Relaxed point defects in CoPAs (Pbca)

Each is one defect in a periodic cell, named by the atoms that it adds and removes. Nearby atoms may have rearranged, and its site needn't be the most stable one. Unless it was free, the lattice is the bulk crystal's, which may come from another functional.

Co in place of one P atom (As32Co33P31, charge +4, atomic moments summing to 2.3 μB), loosely relaxed in r2SCAN:
96
Lattice="0 -11.3963 0 0 -5.6982 10.403 -11.3609 -5.6982 0" pbc="T T T"
P -9.306 -15.605 0.769
P -10.55 -12.751 0.765
P -4.883 -12.762 0.767
P -9.291 -9.911 0.792
P -3.638 -9.909 0.778
P -10.548 -7.055 0.76
P -4.872 -7.05 0.775
P -3.638 -4.205 0.776
Co -11.327 -16.434 1.112
Co -8.547 -13.584 1.125
Co -11.316 -10.723 1.122
Co -5.647 -10.739 1.128
Co -8.531 -7.884 1.114
Co -2.866 -7.884 1.132
Co -5.645 -5.037 1.124
Co -2.864 -2.181 1.116
As -6.357 -14.243 1.818
As -7.827 -11.399 1.829
As -2.163 -11.385 1.824
As -6.34 -8.546 1.835
As -0.66 -8.532 1.829
As -7.83 -5.691 1.823
As -2.161 -5.688 1.829
As -0.676 -2.833 1.808
As -10.681 -17.086 3.375
As -9.204 -14.231 3.393
As -3.522 -14.245 3.357
As -10.723 -11.409 3.376
As -5.002 -11.398 3.362
As -9.202 -8.535 3.366
As -3.507 -8.538 3.386
As -4.999 -5.695 3.374
Co -8.494 -16.429 4.063
Co -5.697 -13.593 4.057
Co -0.034 -13.578 4.06
Co -8.492 -10.751 4.087
Co -2.816 -10.737 4.079
Co -5.708 -7.882 4.083
Co -0.03 -7.875 4.094
Co -2.816 -5.034 4.074
P -6.474 -15.615 4.42
P -7.695 -12.763 4.394
P -2.052 -12.759 4.408
P -6.472 -9.896 4.426
P -0.803 -9.926 4.445
P -7.725 -7.051 4.425
P -0.814 -4.196 4.406
P -2.023 -7.046 4.455
P -9.317 -15.703 5.937
P -4.874 -12.913 5.941
P -9.323 -10.007 5.938
P -10.571 -18.575 5.954
P -3.656 -15.737 5.96
P -3.649 -10.026 5.96
P -4.903 -7.179 5.981
Co -8.565 -17.745 6.319
Co -11.356 -14.961 6.338
Co -5.656 -14.908 6.317
Co -2.889 -12.057 6.311
Co -8.443 -11.99 6.289
Co -11.349 -9.201 6.313
Co -5.664 -9.206 6.327
Co -2.891 -6.354 6.333
Co -10.546 -12.85 6.787
As -6.376 -17.099 7.029
As -7.849 -14.236 7.011
As -2.198 -14.239 7.034
As -0.71 -11.447 7.017
As -2.188 -8.566 7.042
As -7.845 -8.536 7.022
As -6.27 -11.397 7.063
As -0.813 -5.563 7.064
As -10.675 -19.946 8.569
As -9.2 -17.112 8.563
As -3.541 -17.11 8.586
As -5.009 -14.266 8.576
As -9.148 -11.401 8.554
As -3.522 -11.409 8.577
As -5.008 -8.56 8.577
As -10.643 -14.318 8.654
Co -0.017 -6.381 9.216
Co -8.494 -20.615 9.268
Co -5.717 -17.77 9.277
Co -8.477 -14.926 9.292
Co -2.816 -14.914 9.286
Co -5.703 -12.068 9.282
Co -0.039 -12.064 9.273
Co -2.818 -9.218 9.278
P -7.727 -18.59 9.631
P -6.472 -15.753 9.639
P -0.798 -15.729 9.617
P -7.703 -12.903 9.629
P -2.053 -12.895 9.635
P -0.844 -10.075 9.646
P -6.474 -10.038 9.646
P -2.056 -7.19 9.628

Co in place of one P atom (As32Co33P31, charge -2, atomic moments summing to 4 μB), relaxed in r2SCAN:
96
Lattice="0 -11.3963 0 0 -5.6982 10.403 -11.3609 -5.6982 0" pbc="T T T"
P -10.563 -7.055 0.75
P -9.32 -15.596 0.777
P -10.567 -12.755 0.789
P -4.884 -12.755 0.772
P -9.312 -9.906 0.786
P -3.631 -9.902 0.772
P -4.884 -7.055 0.779
P -3.629 -4.211 0.779
Co -11.329 -16.43 1.112
Co -8.55 -13.575 1.135
Co -11.326 -10.724 1.135
Co -5.647 -10.728 1.125
Co -8.544 -7.877 1.125
Co -2.871 -7.878 1.123
Co -5.648 -5.027 1.132
Co -2.865 -2.18 1.119
As -6.366 -14.226 1.829
As -7.84 -11.38 1.834
As -2.151 -11.375 1.822
As -6.361 -8.529 1.83
As -0.686 -8.527 1.828
As -7.843 -5.675 1.83
As -2.148 -5.683 1.832
As -0.672 -2.826 1.821
As -10.69 -17.064 3.371
As -9.234 -14.219 3.429
As -3.517 -14.225 3.373
As -10.678 -11.413 3.433
As -4.994 -11.373 3.375
As -9.206 -8.528 3.374
As -3.512 -8.52 3.383
As -4.995 -5.675 3.378
Co -0.061 -7.882 4.028
Co -8.491 -16.425 4.075
Co -5.706 -13.573 4.071
Co -0.028 -13.566 4.069
Co -8.487 -10.718 4.075
Co -2.811 -10.728 4.068
Co -5.709 -7.871 4.072
Co -2.809 -5.023 4.076
P -6.48 -15.598 4.427
P -7.714 -12.744 4.424
P -2.042 -12.744 4.423
P -6.467 -9.896 4.429
P -0.786 -9.887 4.448
P -7.732 -7.052 4.431
P -2.017 -7.05 4.444
P -0.788 -4.197 4.419
P -10.566 -18.579 5.973
P -9.352 -15.728 5.96
P -3.649 -15.729 5.968
P -4.882 -12.883 5.971
P -9.325 -10.042 5.964
P -3.631 -10.038 5.968
P -4.895 -7.18 5.971
Co -8.552 -17.763 6.328
Co -5.66 -14.906 6.323
Co -2.872 -12.075 6.323
Co -8.438 -12.004 6.322
Co -11.341 -9.191 6.322
Co -5.637 -9.202 6.325
Co -2.902 -6.349 6.327
Co -0.014 -9.362 6.362
Co -10.544 -12.907 6.577
As -6.374 -17.106 7.025
As -2.168 -14.252 7.023
As -7.874 -14.247 7.013
As -0.697 -11.456 7.047
As -6.314 -11.382 7.049
As -7.841 -8.563 7.018
As -2.145 -8.573 7.011
As -0.759 -5.63 7.014
As -9.19 -11.423 8.544
As -10.682 -19.962 8.575
As -9.207 -17.121 8.579
As -3.528 -17.116 8.575
As -10.655 -14.304 8.571
As -5.005 -14.262 8.572
As -3.516 -11.421 8.577
As -4.996 -8.566 8.575
Co -0.019 -6.398 9.246
Co -8.491 -20.619 9.274
Co -5.714 -17.765 9.279
Co -8.487 -14.925 9.29
Co -2.818 -14.915 9.271
Co -5.695 -12.066 9.288
Co -0.033 -12.076 9.291
Co -2.815 -9.226 9.28
P -7.732 -18.594 9.635
P -0.796 -15.761 9.59
P -6.474 -15.74 9.631
P -7.721 -12.895 9.622
P -2.043 -12.894 9.636
P -0.804 -10.058 9.637
P -6.472 -10.041 9.634
P -2.046 -7.204 9.614

Co in place of one P atom (As32Co33P31, charge -4, atomic moments summing to 2 μB), loosely relaxed in r2SCAN:
96
Lattice="0 -11.3963 0 0 -5.6982 10.403 -11.3609 -5.6982 0" pbc="T T T"
P -9.317 -15.589 0.775
P -10.569 -12.753 0.765
P -4.89 -12.75 0.77
P -9.316 -9.898 0.775
P -3.631 -9.903 0.762
P -10.567 -7.05 0.768
P -4.891 -7.055 0.774
P -3.63 -4.204 0.773
Co -11.327 -16.428 1.122
Co -8.549 -13.562 1.129
Co -11.328 -10.717 1.123
Co -5.651 -10.723 1.126
Co -8.551 -7.873 1.135
Co -2.88 -7.878 1.102
Co -5.649 -5.021 1.133
Co -2.87 -2.173 1.117
As -6.375 -14.217 1.834
As -7.85 -11.373 1.841
As -2.152 -11.37 1.825
As -6.368 -8.524 1.827
As -0.698 -8.528 1.764
As -7.847 -5.667 1.835
As -2.152 -5.678 1.816
As -0.677 -2.825 1.824
As -10.701 -17.049 3.382
As -9.254 -14.222 3.423
As -3.525 -14.222 3.371
As -10.689 -11.404 3.415
As -5.01 -11.373 3.379
As -9.212 -8.525 3.385
As -3.533 -8.525 3.364
As -5.004 -5.669 3.38
Co -0.107 -7.894 3.899
Co -8.5 -16.418 4.071
Co -5.723 -13.574 4.077
Co -0.035 -13.561 4.066
Co -8.493 -10.712 4.088
Co -2.823 -10.728 4.066
Co -5.722 -7.87 4.069
Co -2.813 -5.018 4.064
P -6.492 -15.596 4.433
P -2.046 -12.745 4.424
P -6.475 -9.894 4.436
P -2.034 -7.057 4.396
P -7.743 -7.043 4.44
P -0.79 -4.2 4.438
P -7.752 -12.747 4.476
P -0.795 -9.865 4.46
P -10.565 -18.591 5.973
P -3.637 -15.754 5.969
P -9.371 -15.71 5.965
Co -10.518 -13.02 5.994
P -4.878 -12.889 5.973
P -9.33 -10.059 5.996
P -3.63 -10.05 5.973
P -4.889 -7.182 5.964
Co -8.553 -17.759 6.336
Co -5.658 -14.911 6.327
Co -2.868 -12.091 6.326
Co -11.328 -9.201 6.326
Co -5.632 -9.203 6.327
Co -2.876 -6.385 6.307
Co -8.41 -11.967 6.362
Co -0.043 -9.403 6.41
As -0.584 -5.794 6.949
As -6.371 -17.105 7.024
As -2.148 -14.287 7.019
As -7.887 -14.215 7.017
As -7.841 -8.56 7.022
As -2.143 -8.583 7.021
As -0.698 -11.485 7.057
As -6.31 -11.385 7.05
As -10.669 -14.251 8.528
As -10.679 -19.974 8.574
As -9.208 -17.104 8.58
As -3.507 -17.12 8.553
As -5.003 -14.261 8.569
As -9.202 -11.413 8.551
As -3.514 -11.415 8.574
As -4.995 -8.561 8.575
Co -8.486 -20.609 9.278
Co -5.711 -17.76 9.274
Co -8.491 -14.904 9.288
Co -2.811 -14.921 9.259
Co -5.692 -12.061 9.29
Co -0.034 -12.068 9.281
Co -2.812 -9.219 9.279
Co -0.02 -6.385 9.285
P -7.737 -18.581 9.633
P -0.789 -15.768 9.597
P -6.479 -15.733 9.629
P -7.73 -12.875 9.633
P -2.044 -12.893 9.622
P -6.474 -10.037 9.634
P -0.778 -10.033 9.618
P -2.033 -7.197 9.611

Co in place of one P atom (As32Co33P31, charge +3, atomic moments summing to 3.1 μB), loosely relaxed in r2SCAN:
96
Lattice="0 -11.3963 0 0 -5.6982 10.403 -11.3609 -5.6982 0" pbc="T T T"
P -9.307 -15.604 0.773
P -10.555 -12.751 0.768
P -4.882 -12.758 0.77
P -9.294 -9.909 0.789
P -3.636 -9.906 0.777
P -10.553 -7.05 0.765
P -4.876 -7.054 0.778
P -3.638 -4.206 0.773
Co -11.327 -16.427 1.122
Co -8.549 -13.581 1.125
Co -11.318 -10.72 1.123
Co -5.648 -10.734 1.125
Co -8.538 -7.881 1.121
Co -2.864 -7.879 1.132
Co -5.648 -5.034 1.124
Co -2.865 -2.181 1.113
As -6.362 -14.237 1.816
As -7.829 -11.393 1.83
As -2.162 -11.385 1.82
As -6.349 -8.541 1.829
As -0.674 -8.529 1.823
As -7.832 -5.684 1.825
As -2.162 -5.684 1.827
As -0.68 -2.828 1.807
As -10.68 -17.081 3.382
As -9.208 -14.228 3.403
As -3.526 -14.238 3.358
As -10.729 -11.411 3.381
As -4.998 -11.397 3.364
As -9.206 -8.537 3.37
As -3.512 -8.533 3.378
As -5 -5.691 3.374
Co -8.494 -16.428 4.071
Co -5.7 -13.589 4.056
Co -0.035 -13.576 4.06
Co -8.494 -10.752 4.085
Co -2.816 -10.734 4.077
Co -5.712 -7.882 4.081
Co -0.037 -7.867 4.099
Co -2.819 -5.028 4.074
P -6.477 -15.613 4.42
P -7.694 -12.764 4.397
P -2.056 -12.757 4.409
P -6.474 -9.901 4.425
P -0.803 -9.92 4.443
P -7.729 -7.054 4.424
P -2.036 -7.048 4.446
P -0.814 -4.194 4.409
P -4.876 -12.913 5.942
P -9.322 -10.014 5.944
P -10.566 -18.577 5.955
P -9.319 -15.715 5.951
P -3.65 -15.733 5.964
P -3.643 -10.026 5.962
P -4.899 -7.182 5.978
Co -8.557 -17.754 6.323
Co -11.355 -14.976 6.343
Co -5.654 -14.91 6.315
Co -2.89 -12.061 6.314
Co -8.451 -12.001 6.293
Co -11.345 -9.199 6.316
Co -5.661 -9.21 6.324
Co -2.892 -6.355 6.328
Co -10.558 -12.863 6.756
As -6.371 -17.104 7.03
As -7.847 -14.246 7.015
As -2.182 -14.241 7.026
As -0.705 -11.446 7.015
As -2.173 -8.562 7.025
As -7.843 -8.546 7.018
As -6.28 -11.404 7.059
As -0.802 -5.57 7.056
As -10.671 -19.953 8.571
As -9.198 -17.113 8.568
As -3.534 -17.109 8.583
As -5.001 -14.268 8.577
As -9.151 -11.407 8.555
As -3.525 -11.411 8.58
As -5.003 -8.561 8.577
As -10.637 -14.303 8.667
Co -0.014 -6.38 9.224
Co -8.491 -20.616 9.269
Co -5.714 -17.769 9.279
Co -8.478 -14.927 9.291
Co -2.812 -14.913 9.281
Co -5.706 -12.071 9.283
Co -0.036 -12.065 9.271
Co -2.815 -9.219 9.274
P -7.722 -18.592 9.633
P -6.47 -15.746 9.633
P -0.795 -15.729 9.619
P -7.707 -12.905 9.632
P -2.05 -12.893 9.636
P -0.832 -10.07 9.636
P -6.471 -10.038 9.644
P -2.053 -7.194 9.622

Co in place of one P atom (As32Co33P31, charge +1, atomic moments summing to 1.1 μB), loosely relaxed in r2SCAN:
96
Lattice="0 -11.3963 0 0 -5.6982 10.403 -11.3609 -5.6982 0" pbc="T T T"
P -9.315 -15.603 0.78
P -10.566 -12.755 0.783
P -4.883 -12.758 0.771
P -9.308 -9.915 0.791
P -3.636 -9.907 0.772
P -10.558 -7.062 0.755
P -4.881 -7.059 0.775
P -3.634 -4.212 0.774
Co -11.328 -16.437 1.112
Co -8.552 -13.58 1.128
Co -11.328 -10.729 1.128
Co -5.649 -10.733 1.123
Co -8.543 -7.884 1.125
Co -2.867 -7.884 1.126
Co -5.649 -5.034 1.125
Co -2.865 -2.183 1.113
As -6.363 -14.233 1.819
As -7.834 -11.388 1.831
As -2.157 -11.384 1.818
As -6.358 -8.536 1.827
As -0.686 -8.542 1.839
As -7.837 -5.683 1.827
As -2.156 -5.687 1.826
As -0.677 -2.832 1.816
As -10.68 -17.076 3.371
As -9.208 -14.219 3.411
As -3.521 -14.23 3.361
As -10.685 -11.398 3.394
As -4.998 -11.383 3.369
As -9.204 -8.53 3.372
As -3.516 -8.526 3.375
As -4.997 -5.683 3.372
Co -8.491 -16.422 4.075
Co -5.703 -13.581 4.062
Co -0.03 -13.572 4.067
Co -8.489 -10.732 4.081
Co -2.818 -10.73 4.067
Co -5.71 -7.875 4.076
Co -0.033 -7.865 4.099
Co -2.815 -5.024 4.071
P -6.474 -15.605 4.422
P -7.703 -12.748 4.412
P -2.048 -12.749 4.413
P -6.473 -9.897 4.42
P -0.803 -9.908 4.429
P -7.73 -7.051 4.428
P -2.035 -7.045 4.437
P -0.8 -4.198 4.406
P -9.318 -10.025 5.949
P -10.567 -18.574 5.965
P -9.326 -15.711 5.955
P -3.647 -15.726 5.962
P -4.878 -12.899 5.95
P -3.641 -10.029 5.959
P -4.899 -7.178 5.973
Co -8.557 -17.753 6.326
Co -11.359 -14.969 6.333
Co -5.65 -14.909 6.317
Co -2.882 -12.062 6.315
Co -8.451 -12.015 6.324
Co -11.339 -9.197 6.314
Co -5.655 -9.205 6.322
Co -2.896 -6.353 6.321
Co -10.541 -12.855 6.74
As -6.374 -17.103 7.025
As -7.845 -14.255 7.026
As -2.171 -14.243 7.021
As -6.303 -11.392 7.04
As -0.701 -11.436 7.025
As -7.842 -8.551 7.021
As -2.165 -8.563 7.016
As -0.785 -5.601 7.042
As -10.677 -19.958 8.569
As -9.205 -17.119 8.576
As -3.533 -17.114 8.575
As -10.656 -14.322 8.638
As -5 -14.269 8.575
As -9.161 -11.415 8.567
As -3.525 -11.417 8.579
As -5.001 -8.565 8.578
Co -0.016 -6.387 9.232
Co -8.492 -20.619 9.275
Co -5.714 -17.769 9.278
Co -8.486 -14.932 9.295
Co -2.813 -14.919 9.272
Co -5.709 -12.072 9.28
Co -0.036 -12.075 9.279
Co -2.815 -9.224 9.275
P -7.727 -18.593 9.635
P -6.473 -15.745 9.632
P -0.794 -15.741 9.611
P -7.713 -12.909 9.634
P -2.048 -12.898 9.632
P -0.822 -10.069 9.641
P -6.472 -10.039 9.638
P -2.05 -7.2 9.618

Co in place of one P atom (As32Co33P31, charge +5, atomic moments summing to 1.5 μB), loosely relaxed in r2SCAN:
96
Lattice="0 -11.3963 0 0 -5.6982 10.403 -11.3609 -5.6982 0" pbc="T T T"
P -9.304 -15.604 0.767
P -10.544 -12.751 0.764
P -4.876 -12.761 0.767
P -9.291 -9.908 0.8
P -3.639 -9.915 0.778
P -10.545 -7.053 0.758
P -4.866 -7.051 0.773
P -3.641 -4.209 0.777
Co -11.329 -16.434 1.101
Co -8.541 -13.585 1.121
Co -11.315 -10.726 1.125
Co -5.652 -10.737 1.122
Co -8.529 -7.884 1.124
Co -2.861 -7.891 1.126
Co -5.649 -5.041 1.121
Co -2.86 -2.185 1.116
As -6.352 -14.247 1.817
As -7.823 -11.402 1.829
As -2.162 -11.391 1.825
As -6.33 -8.546 1.841
As -0.653 -8.538 1.822
As -7.831 -5.688 1.827
As -2.161 -5.691 1.834
As -0.671 -2.835 1.811
As -10.687 -17.09 3.367
As -9.209 -14.231 3.385
As -3.517 -14.241 3.354
As -10.733 -11.418 3.375
As -5.005 -11.398 3.356
As -9.194 -8.546 3.376
As -3.502 -8.537 3.382
As -4.999 -5.694 3.368
Co -8.503 -16.427 4.066
Co -5.693 -13.597 4.056
Co -0.028 -13.582 4.061
Co -8.49 -10.759 4.088
Co -2.818 -10.737 4.082
Co -5.709 -7.884 4.086
Co -0.033 -7.878 4.078
Co -2.817 -5.032 4.079
P -6.481 -15.617 4.415
P -7.694 -12.768 4.387
P -2.049 -12.758 4.405
P -6.474 -9.898 4.428
P -0.803 -9.927 4.438
P -7.723 -7.048 4.426
P -0.814 -4.192 4.407
P -2.018 -7.044 4.453
P -9.333 -15.705 5.936
P -4.871 -12.911 5.939
P -9.316 -10.006 5.94
P -10.569 -18.579 5.955
P -3.662 -15.734 5.956
P -3.649 -10.028 5.962
P -4.898 -7.178 5.981
Co -8.559 -17.739 6.315
Co -5.664 -14.906 6.311
Co -2.883 -12.057 6.31
Co -8.444 -11.991 6.284
Co -0.011 -9.274 6.34
Co -11.347 -9.202 6.315
Co -5.662 -9.207 6.326
Co -2.885 -6.352 6.332
Co -10.544 -12.865 6.795
As -6.374 -17.103 7.034
As -7.871 -14.233 7.019
As -2.203 -14.234 7.035
As -0.707 -11.45 7.02
As -2.19 -8.562 7.049
As -7.846 -8.536 7.022
As -6.269 -11.398 7.067
As -0.814 -5.549 7.069
As -10.677 -19.94 8.569
As -9.2 -17.104 8.564
As -3.539 -17.109 8.585
As -5.016 -14.266 8.567
As -9.148 -11.396 8.551
As -3.521 -11.408 8.577
As -5.013 -8.559 8.576
As -10.638 -14.308 8.684
Co -0.015 -6.379 9.214
Co -8.496 -20.608 9.266
Co -5.711 -17.767 9.28
Co -8.482 -14.919 9.305
Co -2.822 -14.909 9.286
Co -5.704 -12.07 9.283
Co -0.037 -12.061 9.275
Co -2.821 -9.215 9.283
P -7.723 -18.584 9.627
P -6.478 -15.751 9.636
P -0.804 -15.727 9.612
P -7.707 -12.897 9.634
P -2.049 -12.893 9.633
P -0.841 -10.07 9.643
P -6.48 -10.039 9.645
P -2.054 -7.19 9.629

Co in place of one P atom (As32Co33P31, charge -1, atomic moments summing to 3 μB), relaxed in r2SCAN:
96
Lattice="0 -11.3963 0 0 -5.6982 10.403 -11.3609 -5.6982 0" pbc="T T T"
P -10.56 -7.055 0.748
P -9.316 -15.6 0.781
P -10.563 -12.752 0.786
P -4.883 -12.755 0.771
P -9.308 -9.909 0.786
P -3.631 -9.902 0.775
P -4.881 -7.056 0.779
P -3.629 -4.209 0.777
Co -11.328 -16.431 1.113
Co -8.548 -13.58 1.13
Co -11.325 -10.726 1.132
Co -5.646 -10.73 1.123
Co -8.543 -7.878 1.125
Co -2.867 -7.878 1.128
Co -5.646 -5.028 1.129
Co -2.864 -2.179 1.117
As -6.361 -14.229 1.826
As -7.836 -11.383 1.83
As -2.151 -11.376 1.824
As -6.359 -8.531 1.827
As -0.683 -8.528 1.835
As -7.839 -5.679 1.829
As -2.15 -5.683 1.83
As -0.673 -2.826 1.817
As -10.687 -17.064 3.374
As -9.222 -14.215 3.417
As -3.518 -14.224 3.369
As -10.681 -11.404 3.423
As -4.993 -11.375 3.373
As -9.206 -8.529 3.371
As -3.514 -8.521 3.385
As -4.998 -5.677 3.375
Co -0.053 -7.858 4.039
Co -8.492 -16.424 4.077
Co -5.703 -13.575 4.07
Co -0.032 -13.567 4.067
Co -8.487 -10.723 4.07
Co -2.809 -10.726 4.072
Co -5.71 -7.872 4.07
Co -2.814 -5.022 4.074
P -6.479 -15.599 4.427
P -7.707 -12.745 4.416
P -2.043 -12.743 4.421
P -6.469 -9.897 4.425
P -7.73 -7.053 4.426
P -2.026 -7.044 4.441
P -0.795 -4.196 4.41
P -0.782 -9.883 4.452
P -10.567 -18.584 5.968
P -9.346 -15.735 5.964
P -3.653 -15.728 5.966
P -4.881 -12.887 5.97
P -9.323 -10.047 5.955
P -3.636 -10.036 5.967
P -4.903 -7.179 5.97
Co -8.555 -17.768 6.324
Co -5.66 -14.907 6.321
Co -2.872 -12.071 6.323
Co -8.441 -12.017 6.318
Co -11.342 -9.201 6.315
Co -5.641 -9.203 6.322
Co -2.909 -6.353 6.326
Co -0.013 -9.342 6.365
Co -10.541 -12.881 6.663
As -6.378 -17.105 7.024
As -7.873 -14.256 7.013
As -2.171 -14.254 7.023
As -0.696 -11.451 7.04
As -6.315 -11.383 7.046
As -7.842 -8.566 7.016
As -2.154 -8.573 7.016
As -0.787 -5.63 7.015
As -9.179 -11.424 8.546
As -10.68 -19.963 8.571
As -9.204 -17.122 8.576
As -3.534 -17.114 8.578
As -10.651 -14.306 8.597
As -5.004 -14.263 8.573
As -3.518 -11.419 8.579
As -4.997 -8.566 8.573
Co -0.02 -6.39 9.236
Co -8.493 -20.623 9.273
Co -5.714 -17.767 9.278
Co -8.485 -14.927 9.293
Co -2.816 -14.914 9.274
Co -5.697 -12.068 9.288
Co -0.031 -12.077 9.287
Co -2.813 -9.225 9.279
P -7.73 -18.595 9.633
P -0.795 -15.751 9.604
P -6.473 -15.742 9.63
P -7.717 -12.901 9.624
P -2.044 -12.893 9.636
P -0.807 -10.06 9.637
P -6.471 -10.043 9.632
P -2.048 -7.201 9.613

Co in place of one P atom (As32Co33P31, charge -3, atomic moments summing to 3 μB), loosely relaxed in r2SCAN:
96
Lattice="0 -11.3963 0 0 -5.6982 10.403 -11.3609 -5.6982 0" pbc="T T T"
P -9.321 -15.589 0.777
P -4.888 -12.751 0.767
P -10.568 -12.749 0.774
P -9.317 -9.899 0.771
P -3.632 -9.901 0.764
P -10.567 -7.051 0.761
P -4.889 -7.053 0.772
P -3.629 -4.206 0.769
Co -11.33 -16.425 1.118
Co -8.55 -13.566 1.129
Co -11.327 -10.716 1.12
Co -5.652 -10.724 1.12
Co -8.549 -7.875 1.126
Co -2.876 -7.876 1.111
Co -5.649 -5.022 1.127
Co -2.868 -2.177 1.114
As -6.372 -14.22 1.828
As -7.848 -11.373 1.834
As -2.154 -11.373 1.82
As -6.365 -8.526 1.824
As -0.692 -8.524 1.799
As -7.846 -5.671 1.827
As -2.149 -5.678 1.819
As -0.676 -2.826 1.819
As -10.694 -17.064 3.369
As -9.243 -14.22 3.424
As -3.523 -14.226 3.368
As -10.683 -11.416 3.424
As -5.004 -11.375 3.372
As -9.211 -8.531 3.376
As -3.52 -8.523 3.372
As -4.999 -5.675 3.373
Co -0.083 -7.898 3.968
Co -8.495 -16.425 4.069
Co -5.717 -13.574 4.072
Co -0.033 -13.569 4.065
Co -8.49 -10.718 4.078
Co -2.819 -10.734 4.061
Co -5.714 -7.873 4.065
Co -2.811 -5.024 4.066
P -6.485 -15.599 4.424
P -2.046 -12.75 4.421
P -6.472 -9.896 4.429
P -0.796 -9.89 4.437
P -7.736 -7.052 4.43
P -2.022 -7.057 4.423
P -0.79 -4.204 4.428
P -7.734 -12.746 4.456
P -10.565 -18.589 5.97
P -9.364 -15.727 5.954
P -3.643 -15.744 5.966
P -4.879 -12.889 5.97
P -9.325 -10.059 5.981
P -3.635 -10.048 5.964
P -4.893 -7.181 5.965
Co -8.551 -17.764 6.326
Co -5.661 -14.91 6.319
Co -10.517 -12.977 6.254
Co -2.87 -12.088 6.32
Co -11.333 -9.2 6.319
Co -5.635 -9.202 6.321
Co -2.892 -6.369 6.314
Co -8.416 -11.988 6.352
Co -0.037 -9.394 6.357
As -6.373 -17.105 7.021
As -2.157 -14.275 7.018
As -7.885 -14.232 7.011
As -0.699 -11.472 7.046
As -6.312 -11.382 7.044
As -7.841 -8.563 7.015
As -2.147 -8.584 7.006
As -0.673 -5.72 6.993
As -10.665 -14.245 8.514
As -9.194 -11.415 8.549
As -10.682 -19.966 8.573
As -9.21 -17.109 8.574
As -3.517 -17.116 8.561
As -5.005 -14.259 8.566
As -3.516 -11.416 8.572
As -4.996 -8.561 8.57
Co -8.491 -20.612 9.275
Co -5.714 -17.76 9.273
Co -8.491 -14.91 9.279
Co -2.815 -14.914 9.265
Co -5.695 -12.062 9.284
Co -0.035 -12.069 9.282
Co -2.811 -9.22 9.272
Co -0.025 -6.378 9.281
P -7.736 -18.584 9.63
P -0.794 -15.759 9.599
P -6.478 -15.734 9.624
P -7.726 -12.883 9.624
P -2.044 -12.889 9.627
P -6.475 -10.037 9.63
P -0.785 -10.037 9.613
P -2.038 -7.196 9.611

As in place of one Co atom (As33Co31P32, charge +2), relaxed in r2SCAN:
96
Lattice="0 -11.3963 0 0 -5.6982 10.403 -11.3609 -5.6982 0" pbc="T T T"
P -4.873 -7.228 0.568
P -9.344 -15.569 0.756
P -10.569 -12.747 0.772
P -4.87 -12.736 0.778
P -9.332 -9.894 0.761
P -3.622 -9.924 0.771
P -10.584 -7.059 0.763
P -3.442 -4.18 0.77
Co -11.335 -16.418 1.123
Co -8.556 -13.558 1.139
Co -11.334 -10.724 1.122
Co -5.646 -10.718 1.131
Co -8.558 -7.867 1.115
Co -2.883 -7.885 1.101
Co -2.857 -2.164 1.133
As -5.749 -4.816 1.267
As -2.142 -11.375 1.839
As -7.848 -11.343 1.837
As -6.37 -8.503 1.821
As -0.68 -8.53 1.828
As -0.679 -2.83 1.834
As -8.046 -5.723 1.883
As -2.153 -5.731 1.87
As -6.429 -13.983 1.986
As -10.695 -17.082 3.387
As -9.211 -14.229 3.399
As -3.521 -14.221 3.405
As -10.674 -11.379 3.374
As -4.983 -11.361 3.394
As -9.211 -8.542 3.378
As -3.522 -8.543 3.363
As -4.949 -5.737 3.621
Co -8.481 -16.429 4.086
Co -5.709 -13.558 4.12
Co -0.027 -13.576 4.079
Co -8.489 -10.731 4.073
Co -2.799 -10.722 4.079
Co -5.723 -7.899 4.054
Co -0.03 -7.875 4.076
Co -2.798 -5.021 4.12
P -2.032 -12.749 4.437
P -6.475 -9.91 4.434
P -0.794 -9.892 4.438
P -7.734 -7.078 4.448
P -2.04 -7.055 4.435
P -0.781 -4.203 4.44
P -6.463 -15.603 4.478
P -7.738 -12.753 4.456
P -10.559 -18.581 5.98
P -9.315 -15.734 5.983
P -3.616 -15.723 6.009
P -10.568 -12.879 5.975
P -4.862 -12.874 5.982
P -9.316 -10.037 5.974
P -3.628 -10.036 5.975
P -4.884 -7.181 5.979
Co -8.546 -17.759 6.329
Co -11.327 -14.906 6.327
Co -8.556 -12.057 6.326
Co -2.854 -12.054 6.328
Co -11.32 -9.207 6.329
Co -5.643 -9.218 6.326
Co -2.856 -6.363 6.342
Co -5.642 -14.9 6.353
As -6.364 -17.104 7.039
As -7.837 -14.255 7.029
As -2.132 -14.245 7.032
As -6.363 -11.423 6.973
As -0.674 -11.402 7.026
As -7.835 -8.562 7.017
As -2.145 -8.554 7.017
As -0.678 -5.705 7.029
As -10.669 -19.954 8.575
As -9.201 -17.112 8.578
As -3.517 -17.121 8.583
As -10.673 -14.255 8.569
As -4.975 -14.33 8.551
As -9.211 -11.408 8.567
As -3.516 -11.428 8.555
As -4.985 -8.555 8.571
Co -5.701 -12.118 9.176
Co -8.489 -20.618 9.264
Co -5.71 -17.778 9.294
Co -8.49 -14.911 9.278
Co -2.795 -14.93 9.276
Co -0.024 -12.062 9.277
Co -2.804 -9.217 9.266
Co -0.025 -6.364 9.275
P -6.48 -10.07 9.48
P -7.732 -18.589 9.632
P -6.48 -15.753 9.63
P -0.785 -15.738 9.622
P -7.719 -12.885 9.6
P -2.03 -12.894 9.614
P -0.784 -10.04 9.615
P -2.03 -7.183 9.625
